Relaxed surfaces of MgNiCo3O8 (R-3m)

Miller indices refer to the conventional cell with roughly a = 5.7 Å, c = 14.9 Å. A slab's termination, or an adsorbate's site, needn't be the most stable one. Unless it was free, the lattice is the bulk crystal's, which may come from another functional.

A (0001) slab (12 Co, 4 Mg, 4 Ni and 32 O atoms, net moment 4 μB), relaxed in r2SCAN+U:
52
Lattice="5.6925 0 0 0 9.8597 0 0 0 24.0496" pbc="T T F"
Mg 0.005 0.009 6.213
O 1.349 0.808 7.299
O 4.336 0.808 7.301
O 5.652 8.29 7.282
O 0.018 3.275 7.385
O 2.884 3.385 7.411
O 1.448 5.746 7.419
O 4.272 5.741 7.443
O 2.868 8.219 7.361
Co 1.433 4.115 8.317
Co 4.259 4.109 8.323
Co 2.84 6.559 8.297
Co 1.425 9.028 8.319
Co 4.242 9.033 8.336
Ni 2.847 1.643 8.392
Co 0.005 1.669 8.358
Ni 5.692 6.574 8.399
O 5.661 0.007 9.243
O 0 4.801 9.343
O 2.829 4.931 9.271
O 1.479 7.42 9.295
O 4.174 7.429 9.315
O 2.862 9.719 9.349
O 1.328 2.522 9.356
O 4.393 2.532 9.358
Mg 5.691 3.322 10.771
Mg 2.818 8.185 10.774
O 0.006 1.776 12.21
O 1.293 4.029 12.234
O 4.359 4.032 12.215
O 2.834 6.721 12.218
O 1.532 8.983 12.198
O 4.144 8.974 12.197
O 2.854 1.652 12.282
O 5.682 6.568 12.268
Ni 2.834 4.95 13.144
Co 1.385 2.48 13.198
Co 4.273 2.479 13.194
Co 1.392 7.388 13.247
Co 4.278 7.389 13.244
Co 2.844 9.828 13.185
Ni 5.685 9.845 13.155
Co 5.674 4.969 13.261
O 1.333 5.798 14.138
O 4.332 5.807 14.139
O 5.683 8.127 14.139
O 1.489 0.874 14.234
O 4.207 0.867 14.242
O 2.813 3.202 14.236
O 5.654 3.257 14.19
O 2.834 8.266 14.182
Mg 2.846 1.633 15.338

A (0001) slab with H added as an adsorbate (12 Co, 1 H, 4 Mg, 4 Ni and 32 O atoms, net moment 3 μB), relaxed in r2SCAN+U with the first 17 atoms held:
53
Lattice="5.6925 0 0 0 9.8597 0 0 0 24.0496" pbc="T T F"
Mg 0.005 0.009 6.213
O 1.349 0.808 7.299
O 4.336 0.808 7.301
O 5.652 8.29 7.282
O 0.018 3.275 7.385
O 2.884 3.385 7.411
O 1.448 5.746 7.419
O 4.272 5.741 7.443
O 2.868 8.219 7.361
Co 1.433 4.115 8.317
Co 4.259 4.109 8.323
Co 2.84 6.559 8.297
Co 1.425 9.028 8.319
Co 4.242 9.033 8.336
Ni 2.847 1.643 8.392
Co 0.005 1.669 8.358
Ni 5.692 6.574 8.399
O 5.661 0.006 9.242
O 5.691 4.795 9.345
O 2.829 4.931 9.27
O 1.479 7.421 9.297
O 4.174 7.433 9.316
O 2.863 9.725 9.346
O 1.328 2.519 9.356
O 4.39 2.53 9.358
Mg 5.688 3.282 10.779
Mg 2.821 8.227 10.768
O 5.681 1.741 12.231
O 1.338 4.081 12.179
O 4.34 4.111 12.212
O 0.028 6.594 12.239
O 2.9 6.724 12.178
O 1.559 9.037 12.208
O 4.184 9.017 12.225
O 2.842 1.617 12.308
Ni 2.859 4.962 13.105
Ni 0.005 0.023 13.166
Co 2.846 0.071 13.182
Co 1.397 2.506 13.195
Co 4.288 2.506 13.212
Co 0.022 4.951 13.207
Co 1.43 7.39 13.191
Co 4.338 7.396 13.204
O 1.467 5.752 14.075
O 4.332 5.826 14.111
O 0.014 8.178 14.122
O 0.002 3.347 14.159
O 2.829 3.308 14.198
O 2.871 8.217 14.21
O 1.48 0.864 14.257
O 4.178 0.875 14.292
H 2.878 8.106 15.166
Mg 2.816 1.777 15.293

A (0001) slab with H added as an adsorbate (12 Co, 1 H, 4 Mg, 4 Ni and 32 O atoms, net moment 7 μB), relaxed in r2SCAN+U with the first 17 atoms held:
53
Lattice="5.6925 0 0 0 9.8597 0 0 0 24.0496" pbc="T T F"
Mg 0.005 0.009 6.213
O 1.349 0.808 7.299
O 4.336 0.808 7.301
O 5.652 8.29 7.282
O 0.018 3.275 7.385
O 2.884 3.385 7.411
O 1.448 5.746 7.419
O 4.272 5.741 7.443
O 2.868 8.219 7.361
Co 1.433 4.115 8.317
Co 4.259 4.109 8.323
Co 2.84 6.559 8.297
Co 1.425 9.028 8.319
Co 4.242 9.033 8.336
Ni 2.847 1.643 8.392
Co 0.005 1.669 8.358
Ni 5.692 6.574 8.399
O 5.661 0.007 9.241
O 0 4.802 9.343
O 2.829 4.931 9.272
O 1.478 7.417 9.293
O 4.174 7.427 9.314
O 1.328 2.523 9.356
O 4.393 2.534 9.358
O 2.862 9.719 9.354
Mg 0.002 3.326 10.776
Mg 2.816 8.175 10.767
O 5.691 1.834 12.214
O 1.302 4.11 12.226
O 4.387 4.108 12.223
O 2.839 6.739 12.232
O 1.492 8.945 12.181
O 4.183 8.948 12.185
O 2.844 1.89 12.267
O 5.688 6.609 12.262
Co 2.843 0.106 13.051
Ni 5.687 0.046 13.167
Co 1.4 2.571 13.233
Co 4.289 2.572 13.232
Ni 2.842 4.993 13.155
Co 1.374 7.396 13.247
Co 4.303 7.397 13.245
Co 5.689 5.011 13.258
O 5.691 3.322 14.209
O 1.33 5.841 14.165
O 4.348 5.838 14.162
O 5.683 8.149 14.156
O 1.449 1.008 14.286
O 4.245 1.016 14.291
O 2.843 3.333 14.281
O 2.836 8.168 14.298
H 2.836 7.843 15.205
Mg 2.846 1.757 15.338

A (0001) slab with H added as an adsorbate (12 Co, 1 H, 4 Mg, 4 Ni and 32 O atoms, net moment 3 μB), relaxed in r2SCAN+U with the first 17 atoms held:
53
Lattice="5.6925 0 0 0 9.8597 0 0 0 24.0496" pbc="T T F"
Mg 0.005 0.009 6.213
O 1.349 0.808 7.299
O 4.336 0.808 7.301
O 5.652 8.29 7.282
O 0.018 3.275 7.385
O 2.884 3.385 7.411
O 1.448 5.746 7.419
O 4.272 5.741 7.443
O 2.868 8.219 7.361
Co 1.433 4.115 8.317
Co 4.259 4.109 8.323
Co 2.84 6.559 8.297
Co 1.425 9.028 8.319
Co 4.242 9.033 8.336
Ni 2.847 1.643 8.392
Co 0.005 1.669 8.358
Ni 5.692 6.574 8.399
O 5.662 0.007 9.242
O 0 4.799 9.343
O 2.829 4.93 9.271
O 1.48 7.42 9.295
O 4.172 7.431 9.316
O 1.329 2.519 9.355
O 4.391 2.529 9.356
O 2.862 9.722 9.35
Mg 0.002 3.303 10.755
Mg 2.82 8.228 10.797
O 0.002 1.721 12.198
O 1.314 4.008 12.191
O 4.362 4 12.179
O 5.683 6.559 12.244
O 2.839 6.679 12.216
O 1.526 8.93 12.249
O 2.846 1.616 12.302
O 4.152 8.928 12.25
Ni 2.839 4.922 13.107
Co 1.395 2.455 13.179
Co 4.282 2.456 13.174
Co 5.683 4.924 13.214
Co 1.37 7.33 13.236
Co 4.303 7.333 13.232
Co 2.841 9.838 13.246
Ni 5.685 9.815 13.181
O 1.34 5.756 14.118
O 4.327 5.752 14.116
O 2.833 3.244 14.193
O 5.68 3.242 14.151
O 5.68 8.065 14.169
O 1.469 0.879 14.282
O 4.216 0.88 14.285
O 2.837 8.149 14.258
H 2.837 8.01 15.209
Mg 2.845 1.705 15.309

A (0001) slab with H added as an adsorbate (12 Co, 1 H, 4 Mg, 4 Ni and 32 O atoms, net moment 7 μB), relaxed in r2SCAN+U with the first 17 atoms held:
53
Lattice="5.6925 0 0 0 9.8597 0 0 0 24.0496" pbc="T T F"
Mg 0.005 0.009 6.213
O 1.349 0.808 7.299
O 4.336 0.808 7.301
O 5.652 8.29 7.282
O 0.018 3.275 7.385
O 2.884 3.385 7.411
O 1.448 5.746 7.419
O 4.272 5.741 7.443
O 2.868 8.219 7.361
Co 1.433 4.115 8.317
Co 4.259 4.109 8.323
Co 2.84 6.559 8.297
Co 1.425 9.028 8.319
Co 4.242 9.033 8.336
Ni 2.847 1.643 8.392
Co 0.005 1.669 8.358
Ni 5.692 6.574 8.399
O 5.661 0.006 9.242
O 5.689 4.797 9.341
O 2.83 4.931 9.27
O 1.481 7.421 9.295
O 4.177 7.429 9.315
O 2.864 9.722 9.347
O 1.325 2.521 9.36
O 4.391 2.532 9.358
Mg 5.671 3.307 10.791
Mg 2.855 8.204 10.759
O 1.33 4.098 12.18
O 0.051 6.568 12.243
O 2.893 6.694 12.191
O 1.571 8.968 12.189
O 4.223 8.965 12.194
O 3.049 1.525 12.28
O 0.045 1.704 12.261
O 4.413 4.032 12.264
Co 1.562 2.409 13.106
Ni 2.876 4.906 13.154
Co 0.039 4.982 13.225
Co 1.463 7.382 13.207
Co 4.323 7.371 13.215
Ni 0.06 9.827 13.175
Co 2.931 9.785 13.214
Co 4.342 2.434 13.278
O 1.396 5.784 14.126
O 4.348 5.804 14.126
O 0.021 8.156 14.106
O 2.874 8.181 14.165
O 1.586 0.671 14.289
O 4.297 0.78 14.3
O 0.014 3.362 14.318
O 2.922 3.157 14.351
H 5.473 3.637 15.21
Mg 2.899 1.527 15.348

A (0001) slab with H added as an adsorbate (12 Co, 1 H, 4 Mg, 4 Ni and 32 O atoms, net moment 3 μB), relaxed in r2SCAN+U with the first 17 atoms held:
53
Lattice="5.6925 0 0 0 9.8597 0 0 0 24.0496" pbc="T T F"
Mg 0.005 0.009 6.213
O 1.349 0.808 7.299
O 4.336 0.808 7.301
O 5.652 8.29 7.282
O 0.018 3.275 7.385
O 2.884 3.385 7.411
O 1.448 5.746 7.419
O 4.272 5.741 7.443
O 2.868 8.219 7.361
Co 1.433 4.115 8.317
Co 4.259 4.109 8.323
Co 2.84 6.559 8.297
Co 1.425 9.028 8.319
Co 4.242 9.033 8.336
Ni 2.847 1.643 8.392
Co 0.005 1.669 8.358
Ni 5.692 6.574 8.399
O 5.661 0.005 9.244
O 0 4.794 9.345
O 2.829 4.932 9.273
O 1.48 7.421 9.295
O 4.174 7.432 9.315
O 2.862 9.726 9.347
O 1.327 2.519 9.355
O 4.39 2.528 9.356
Mg 5.681 3.279 10.785
Mg 2.829 8.232 10.766
O 1.324 3.984 12.203
O 4.423 4.012 12.225
O 2.855 6.77 12.164
O 1.538 8.991 12.213
O 4.162 8.981 12.215
O 0.008 1.762 12.255
O 0.008 6.555 12.256
O 2.837 1.672 12.392
Ni 2.87 4.976 12.904
Co 0.019 4.944 13.245
Co 1.413 7.382 13.234
Co 4.296 7.381 13.236
Ni 0.002 9.843 13.189
Co 2.848 9.821 13.215
Co 1.395 2.475 13.262
Co 4.325 2.467 13.291
O 1.41 5.766 14.085
O 4.327 5.765 14.102
O 0.011 8.09 14.146
O 0.047 3.261 14.236
O 2.854 8.241 14.188
O 4.22 0.801 14.296
O 1.473 0.852 14.3
O 2.911 3.169 14.569
H 2.986 4.068 14.926
Mg 2.87 1.434 15.431

A (0001) slab with H added as an adsorbate (12 Co, 1 H, 4 Mg, 4 Ni and 32 O atoms, net moment 7 μB), relaxed in r2SCAN+U with the first 17 atoms held:
53
Lattice="5.6925 0 0 0 9.8597 0 0 0 24.0496" pbc="T T F"
Mg 0.005 0.009 6.213
O 1.349 0.808 7.299
O 4.336 0.808 7.301
O 5.652 8.29 7.282
O 0.018 3.275 7.385
O 2.884 3.385 7.411
O 1.448 5.746 7.419
O 4.272 5.741 7.443
O 2.868 8.219 7.361
Co 1.433 4.115 8.317
Co 4.259 4.109 8.323
Co 2.84 6.559 8.297
Co 1.425 9.028 8.319
Co 4.242 9.033 8.336
Ni 2.847 1.643 8.392
Co 0.005 1.669 8.358
Ni 5.692 6.574 8.399
O 5.662 0.006 9.243
O 5.689 4.799 9.341
O 2.83 4.931 9.272
O 1.481 7.421 9.296
O 4.176 7.43 9.315
O 1.326 2.52 9.359
O 4.388 2.531 9.353
O 2.863 9.721 9.352
Mg 5.671 3.308 10.769
Mg 2.849 8.208 10.782
O 5.61 1.707 12.165
O 1.317 4.038 12.19
O 4.412 3.989 12.244
O 2.875 6.73 12.194
O 4.206 8.938 12.239
O 1.591 8.965 12.237
O 0.02 6.542 12.279
O 2.995 1.597 12.404
Ni 2.855 4.949 12.997
Co 1.41 2.426 13.157
Ni 0.066 9.814 13.202
Co 4.386 2.429 13.276
Co 0.018 4.935 13.272
Co 1.434 7.359 13.257
Co 4.316 7.352 13.262
Co 2.925 9.776 13.258
O 4.329 5.738 14.142
O 1.397 5.756 14.121
O 0.032 8.07 14.169
O 2.875 8.198 14.219
O 1.584 0.797 14.327
O 4.309 0.784 14.318
O 5.684 3.28 14.262
O 3.092 3.212 14.636
H 3.514 4.013 14.989
Mg 2.947 1.459 15.443

A (0001) slab with H added as an adsorbate (12 Co, 1 H, 4 Mg, 4 Ni and 32 O atoms, net moment 7 μB), relaxed in r2SCAN+U with the first 17 atoms held:
53
Lattice="5.6925 0 0 0 9.8597 0 0 0 24.0496" pbc="T T F"
Mg 0.005 0.009 6.213
O 1.349 0.808 7.299
O 4.336 0.808 7.301
O 5.652 8.29 7.282
O 0.018 3.275 7.385
O 2.884 3.385 7.411
O 1.448 5.746 7.419
O 4.272 5.741 7.443
O 2.868 8.219 7.361
Co 1.433 4.115 8.317
Co 4.259 4.109 8.323
Co 2.84 6.559 8.297
Co 1.425 9.028 8.319
Co 4.242 9.033 8.336
Ni 2.847 1.643 8.392
Co 0.005 1.669 8.358
Ni 5.692 6.574 8.399
O 5.662 0.007 9.242
O 5.688 4.801 9.338
O 2.83 4.931 9.27
O 1.481 7.421 9.296
O 4.175 7.429 9.317
O 1.326 2.52 9.361
O 4.39 2.532 9.358
O 2.862 9.72 9.35
Mg 5.675 3.321 10.773
Mg 2.844 8.193 10.776
O 1.294 4.121 12.139
O 5.657 1.656 12.227
O 2.855 6.704 12.226
O 1.552 9.004 12.208
O 4.193 9.023 12.189
O 2.99 1.6 12.324
O 4.424 4.04 12.251
O 0.032 6.591 12.284
Ni 2.85 4.924 13.139
Co 1.484 2.464 13.168
Co 0.073 4.953 13.226
Co 1.433 7.403 13.235
Co 4.301 7.437 13.222
Ni 0.038 9.836 13.179
Co 2.904 9.811 13.232
Co 4.364 2.457 13.268
O 0.029 8.244 14.129
O 0.031 3.298 14.222
O 1.357 5.794 14.174
O 4.358 5.805 14.219
O 2.853 8.236 14.183
O 1.562 0.73 14.303
O 4.285 0.805 14.301
O 3.001 3.214 14.331
H 4.501 5.846 15.169
Mg 2.894 1.593 15.35

A (0001) slab with H added as an adsorbate (12 Co, 1 H, 4 Mg, 4 Ni and 32 O atoms, net moment 3 μB), relaxed in r2SCAN+U with the first 17 atoms held:
53
Lattice="5.6925 0 0 0 9.8597 0 0 0 24.0496" pbc="T T F"
Mg 0.005 0.009 6.213
O 1.349 0.808 7.299
O 4.336 0.808 7.301
O 5.652 8.29 7.282
O 0.018 3.275 7.385
O 2.884 3.385 7.411
O 1.448 5.746 7.419
O 4.272 5.741 7.443
O 2.868 8.219 7.361
Co 1.433 4.115 8.317
Co 4.259 4.109 8.323
Co 2.84 6.559 8.297
Co 1.425 9.028 8.319
Co 4.242 9.033 8.336
Ni 2.847 1.643 8.392
Co 0.005 1.669 8.358
Ni 5.692 6.574 8.399
O 5.661 0.007 9.242
O 5.69 4.802 9.341
O 2.83 4.931 9.271
O 1.481 7.419 9.296
O 4.175 7.428 9.315
O 2.862 9.717 9.35
O 1.326 2.523 9.357
O 4.392 2.533 9.359
Mg 5.676 3.341 10.772
Mg 2.837 8.165 10.772
O 5.686 1.765 12.192
O 1.302 4.031 12.206
O 4.333 4.057 12.246
O 1.542 8.97 12.196
O 4.153 9.002 12.174
O 2.846 1.679 12.289
O 0.004 6.567 12.297
O 2.852 6.69 12.253
Ni 0.001 9.848 13.141
Co 1.391 2.48 13.187
Co 4.275 2.493 13.193
Ni 2.814 4.949 13.156
Co 4.286 7.427 13.237
Co 2.853 9.827 13.176
Co 0.021 4.946 13.253
Co 1.401 7.391 13.26
O 0.015 8.176 14.147
O 1.48 0.872 14.231
O 4.222 0.879 14.233
O 5.684 3.229 14.183
O 1.389 5.802 14.164
O 2.854 8.297 14.181
O 2.819 3.236 14.251
O 4.33 5.805 14.253
H 4.448 5.918 15.201
Mg 2.849 1.635 15.309

A (0001) slab with H added as an adsorbate (12 Co, 1 H, 4 Mg, 4 Ni and 32 O atoms, net moment 7 μB), relaxed in r2SCAN+U with the first 17 atoms held:
53
Lattice="5.6925 0 0 0 9.8597 0 0 0 24.0496" pbc="T T F"
Mg 0.005 0.009 6.213
O 1.349 0.808 7.299
O 4.336 0.808 7.301
O 5.652 8.29 7.282
O 0.018 3.275 7.385
O 2.884 3.385 7.411
O 1.448 5.746 7.419
O 4.272 5.741 7.443
O 2.868 8.219 7.361
Co 1.433 4.115 8.317
Co 4.259 4.109 8.323
Co 2.84 6.559 8.297
Co 1.425 9.028 8.319
Co 4.242 9.033 8.336
Ni 2.847 1.643 8.392
Co 0.005 1.669 8.358
Ni 5.692 6.574 8.399
O 5.661 0.006 9.242
O 5.69 4.795 9.35
O 2.829 4.932 9.27
O 1.479 7.42 9.293
O 4.175 7.431 9.317
O 2.862 9.724 9.345
O 1.327 2.518 9.356
O 4.394 2.532 9.359
Mg 0.011 3.291 10.789
Mg 2.825 8.217 10.752
O 5.65 1.727 12.241
O 1.362 4.003 12.204
O 4.232 4.023 12.24
O 2.825 6.747 12.185
O 1.495 9.043 12.154
O 4.156 9.081 12.181
O 2.836 1.664 12.325
O 5.683 6.666 12.303
Ni 5.668 0.028 13.149
Ni 2.789 4.952 13.119
Co 2.824 0.016 13.176
Co 1.377 2.466 13.248
Co 4.242 2.487 13.245
Co 1.4 7.46 13.193
Co 4.239 7.492 13.212
Co 0.027 4.959 13.294
O 1.505 5.837 14.143
O 2.795 8.303 14.147
O 5.684 8.301 14.113
O 1.449 0.803 14.243
O 5.625 3.206 14.242
O 4.168 5.865 14.225
O 4.184 0.869 14.271
O 2.798 3.231 14.305
H 3.912 5.938 15.151
Mg 2.781 1.63 15.333

A (0001) slab with H added as an adsorbate (12 Co, 1 H, 4 Mg, 4 Ni and 32 O atoms, net moment 7 μB), relaxed in r2SCAN+U with the first 17 atoms held:
53
Lattice="5.6925 0 0 0 9.8597 0 0 0 24.0496" pbc="T T F"
Mg 0.005 0.009 6.213
O 1.349 0.808 7.299
O 4.336 0.808 7.301
O 5.652 8.29 7.282
O 0.018 3.275 7.385
O 2.884 3.385 7.411
O 1.448 5.746 7.419
O 4.272 5.741 7.443
O 2.868 8.219 7.361
Co 1.433 4.115 8.317
Co 4.259 4.109 8.323
Co 2.84 6.559 8.297
Co 1.425 9.028 8.319
Co 4.242 9.033 8.336
Ni 2.847 1.643 8.392
Co 0.005 1.669 8.358
Ni 5.692 6.574 8.399
O 5.661 0.007 9.241
O 5.689 4.805 9.341
O 2.83 4.932 9.272
O 1.482 7.416 9.296
O 4.174 7.425 9.315
O 1.326 2.525 9.355
O 4.392 2.537 9.358
O 2.863 9.717 9.354
Mg 5.679 3.349 10.779
Mg 2.842 8.159 10.767
O 4.237 8.915 12.144
O 5.658 1.848 12.188
O 1.299 4.101 12.191
O 1.514 8.904 12.158
O 2.834 1.865 12.265
O 4.308 4.165 12.289
O 0.008 6.603 12.349
O 2.892 6.654 12.295
Ni 0.006 0.046 13.145
Co 2.864 0.025 13.102
Co 1.384 2.559 13.204
Co 4.26 2.568 13.22
Ni 2.824 4.976 13.195
Co 0.032 4.978 13.278
Co 1.438 7.419 13.291
Co 4.313 7.442 13.271
O 5.688 3.295 14.199
O 1.454 5.774 14.174
O 0.04 8.186 14.191
O 2.905 8.216 14.229
O 1.433 1 14.259
O 4.238 1.021 14.279
O 2.81 3.346 14.265
O 4.357 5.826 14.313
H 4.503 5.99 15.249
Mg 2.816 1.732 15.317

A (0001) slab with H added as an adsorbate (12 Co, 1 H, 4 Mg, 4 Ni and 32 O atoms, net moment 3 μB), relaxed in r2SCAN+U with the first 17 atoms held:
53
Lattice="5.6925 0 0 0 9.8597 0 0 0 24.0496" pbc="T T F"
Mg 0.005 0.009 6.213
O 1.349 0.808 7.299
O 4.336 0.808 7.301
O 5.652 8.29 7.282
O 0.018 3.275 7.385
O 2.884 3.385 7.411
O 1.448 5.746 7.419
O 4.272 5.741 7.443
O 2.868 8.219 7.361
Co 1.433 4.115 8.317
Co 4.259 4.109 8.323
Co 2.84 6.559 8.297
Co 1.425 9.028 8.319
Co 4.242 9.033 8.336
Ni 2.847 1.643 8.392
Co 0.005 1.669 8.358
Ni 5.692 6.574 8.399
O 5.661 0.006 9.243
O 0 4.798 9.343
O 2.829 4.931 9.27
O 1.479 7.42 9.295
O 4.174 7.43 9.315
O 2.863 9.722 9.347
O 1.326 2.522 9.357
O 4.392 2.531 9.358
Mg 5.678 3.316 10.79
Mg 2.826 8.191 10.757
O 0.034 1.798 12.241
O 1.321 4.033 12.243
O 4.395 4.062 12.234
O 0.008 6.582 12.24
O 2.85 6.73 12.206
O 1.542 8.996 12.179
O 4.154 8.983 12.175
O 2.847 1.662 12.284
Ni 5.692 0 13.133
Ni 2.861 4.951 13.143
Co 1.428 2.478 13.213
Co 4.26 2.469 13.236
Co 0.001 5.017 13.235
Co 1.412 7.405 13.225
Co 4.293 7.408 13.221
Co 2.851 9.83 13.172
O 1.356 5.828 14.129
O 4.358 5.84 14.137
O 0.011 8.144 14.116
O 4.219 0.821 14.247
O 1.486 0.865 14.243
O 2.853 8.267 14.167
O 2.814 3.18 14.308
O 5.687 3.338 14.259
H 0.053 3.459 15.21
Mg 2.87 1.553 15.331

A (0001) slab with H added as an adsorbate (12 Co, 1 H, 4 Mg, 4 Ni and 32 O atoms, net moment 5 μB), relaxed in r2SCAN+U with the first 17 atoms held:
53
Lattice="5.6925 0 0 0 9.8597 0 0 0 24.0496" pbc="T T F"
Mg 0.005 0.009 6.213
O 1.349 0.808 7.299
O 4.336 0.808 7.301
O 5.652 8.29 7.282
O 0.018 3.275 7.385
O 2.884 3.385 7.411
O 1.448 5.746 7.419
O 4.272 5.741 7.443
O 2.868 8.219 7.361
Co 1.433 4.115 8.317
Co 4.259 4.109 8.323
Co 2.84 6.559 8.297
Co 1.425 9.028 8.319
Co 4.242 9.033 8.336
Ni 2.847 1.643 8.392
Co 0.005 1.669 8.358
Ni 5.692 6.574 8.399
O 5.661 0.007 9.243
O 0.001 4.802 9.343
O 2.829 4.93 9.271
O 1.478 7.419 9.294
O 4.174 7.428 9.314
O 2.862 9.72 9.346
O 1.329 2.524 9.355
O 4.396 2.534 9.363
Mg 0.017 3.334 10.782
Mg 2.808 8.18 10.759
O 2.63 1.544 12.215
O 5.682 1.796 12.237
O 4.394 4.055 12.25
O 2.819 6.706 12.218
O 1.484 8.954 12.172
O 4.106 8.954 12.164
O 1.299 4.019 12.261
O 5.676 6.561 12.253
Co 4.205 2.442 13.131
Ni 5.642 9.833 13.122
Co 1.371 2.464 13.235
Ni 2.844 4.943 13.161
Co 1.379 7.39 13.236
Co 4.26 7.396 13.225
Co 2.769 9.813 13.159
Co 5.689 5.006 13.275
O 5.667 8.126 14.128
O 4.145 0.806 14.189
O 1.341 5.821 14.157
O 4.339 5.823 14.15
O 2.832 8.26 14.175
O 1.418 0.861 14.258
O 2.791 3.15 14.271
O 0.099 3.415 14.407
H 0.565 3.768 15.176
Mg 2.838 1.534 15.321

A (0001) slab with H added as an adsorbate (12 Co, 1 H, 4 Mg, 4 Ni and 32 O atoms, net moment 7 μB), relaxed in r2SCAN+U with the first 17 atoms held:
53
Lattice="5.6925 0 0 0 9.8597 0 0 0 24.0496" pbc="T T F"
Mg 0.005 0.009 6.213
O 1.349 0.808 7.299
O 4.336 0.808 7.301
O 5.652 8.29 7.282
O 0.018 3.275 7.385
O 2.884 3.385 7.411
O 1.448 5.746 7.419
O 4.272 5.741 7.443
O 2.868 8.219 7.361
Co 1.433 4.115 8.317
Co 4.259 4.109 8.323
Co 2.84 6.559 8.297
Co 1.425 9.028 8.319
Co 4.242 9.033 8.336
Ni 2.847 1.643 8.392
Co 0.005 1.669 8.358
Ni 5.692 6.574 8.399
O 5.661 0.007 9.241
O 2.829 4.931 9.27
O 1.477 7.421 9.291
O 4.174 7.431 9.318
O 2.861 9.728 9.337
O 1.327 2.521 9.36
O 4.392 2.531 9.361
O 5.691 4.792 9.351
Mg 2.82 8.224 10.743
Mg 0.002 3.277 10.797
O 1.508 9.035 12.115
O 4.138 9.153 12.129
O 2.772 6.708 12.152
O 2.839 1.678 12.303
O 5.675 1.747 12.253
O 1.354 4.074 12.271
O 4.35 4.072 12.273
O 0.059 6.543 12.253
Co 2.835 0.018 13.145
Ni 5.683 0.04 13.106
Ni 2.842 4.931 13.159
Co 0.012 4.983 13.247
Co 1.414 7.437 13.164
Co 4.27 7.424 13.242
Co 1.427 2.465 13.25
Co 4.237 2.463 13.261
O 1.4 5.795 14.128
O 0.057 8.315 14.083
O 2.732 8.319 14.147
O 1.451 0.814 14.216
O 4.271 5.683 14.158
O 4.2 0.826 14.257
O 2.826 3.185 14.344
O 5.69 3.313 14.266
H 5.687 3.483 15.211
Mg 2.816 1.536 15.322

A (0001) slab with H added as an adsorbate (12 Co, 1 H, 4 Mg, 4 Ni and 32 O atoms, net moment 3 μB), relaxed in r2SCAN+U with the first 17 atoms held:
53
Lattice="5.6925 0 0 0 9.8597 0 0 0 24.0496" pbc="T T F"
Mg 0.005 0.009 6.213
O 1.349 0.808 7.299
O 4.336 0.808 7.301
O 5.652 8.29 7.282
O 0.018 3.275 7.385
O 2.884 3.385 7.411
O 1.448 5.746 7.419
O 4.272 5.741 7.443
O 2.868 8.219 7.361
Co 1.433 4.115 8.317
Co 4.259 4.109 8.323
Co 2.84 6.559 8.297
Co 1.425 9.028 8.319
Co 4.242 9.033 8.336
Ni 2.847 1.643 8.392
Co 0.005 1.669 8.358
Ni 5.692 6.574 8.399
O 5.661 0.006 9.242
O 5.69 4.799 9.344
O 2.829 4.931 9.27
O 1.48 7.42 9.295
O 4.176 7.429 9.317
O 2.863 9.721 9.347
O 1.326 2.52 9.357
O 4.393 2.534 9.359
Mg 5.689 3.318 10.787
Mg 2.843 8.195 10.757
O 5.629 1.723 12.234
O 1.302 4.041 12.204
O 2.85 6.686 12.207
O 1.525 9.008 12.15
O 4.176 9.046 12.18
O 2.834 1.652 12.315
O 4.287 4.08 12.26
O 0.024 6.596 12.301
Ni 5.671 0.007 13.141
Ni 2.793 4.939 13.13
Co 1.368 2.476 13.217
Co 4.249 2.486 13.229
Co 0.007 4.938 13.236
Co 1.412 7.409 13.195
Co 4.274 7.453 13.208
Co 2.828 9.854 13.17
O 1.451 5.757 14.113
O 0.016 8.265 14.103
O 2.826 8.273 14.139
O 1.429 0.805 14.214
O 5.636 3.272 14.186
O 4.286 5.825 14.207
O 4.166 0.858 14.271
O 2.807 3.246 14.263
H 4.296 5.876 15.167
Mg 2.748 1.638 15.3

A (0001) slab (12 Co, 4 Mg, 4 Ni and 32 O atoms, net moment 4 μB), relaxed in r2SCAN+U with the first 17 atoms held:
52
Lattice="5.6925 0 0 0 9.8597 0 0 0 24.0496" pbc="T T F"
Mg 0.005 0.009 6.213
O 1.349 0.808 7.299
O 4.336 0.808 7.301
O 5.652 8.29 7.282
O 0.018 3.275 7.385
O 2.884 3.385 7.411
O 1.448 5.746 7.419
O 4.272 5.741 7.443
O 2.868 8.219 7.361
Co 1.433 4.115 8.317
Co 4.259 4.109 8.323
Co 2.84 6.559 8.297
Co 1.425 9.028 8.319
Co 4.242 9.033 8.336
Ni 2.847 1.643 8.392
Co 0.005 1.669 8.358
Ni 5.692 6.574 8.399
O 5.662 0.007 9.241
O 2.829 4.93 9.27
O 1.48 7.422 9.293
O 4.173 7.431 9.314
O 2.86 9.728 9.343
O 1.328 2.519 9.357
O 4.392 2.529 9.359
O 0 4.792 9.351
Mg 5.691 3.267 10.785
Mg 2.814 8.244 10.759
O 2.832 6.689 12.143
O 0.032 1.673 12.235
O 1.366 4.033 12.232
O 4.347 4.047 12.239
O 1.477 8.979 12.193
O 4.17 8.957 12.162
O 2.816 1.632 12.31
O 5.689 6.552 12.262
Ni 2.856 4.901 13.13
Ni 5.689 9.829 13.147
Co 1.432 2.424 13.223
Co 4.286 2.436 13.226
Co 0.008 4.911 13.239
Co 1.423 7.382 13.188
Co 4.253 7.383 13.172
Co 2.841 9.817 13.191
O 1.438 5.741 14.085
O 4.264 5.74 14.086
O 2.845 8.165 14.123
O 5.68 8.209 14.08
O 4.239 0.783 14.22
O 0.03 3.265 14.173
O 1.487 0.819 14.261
O 2.838 3.168 14.268
Mg 2.898 1.563 15.321
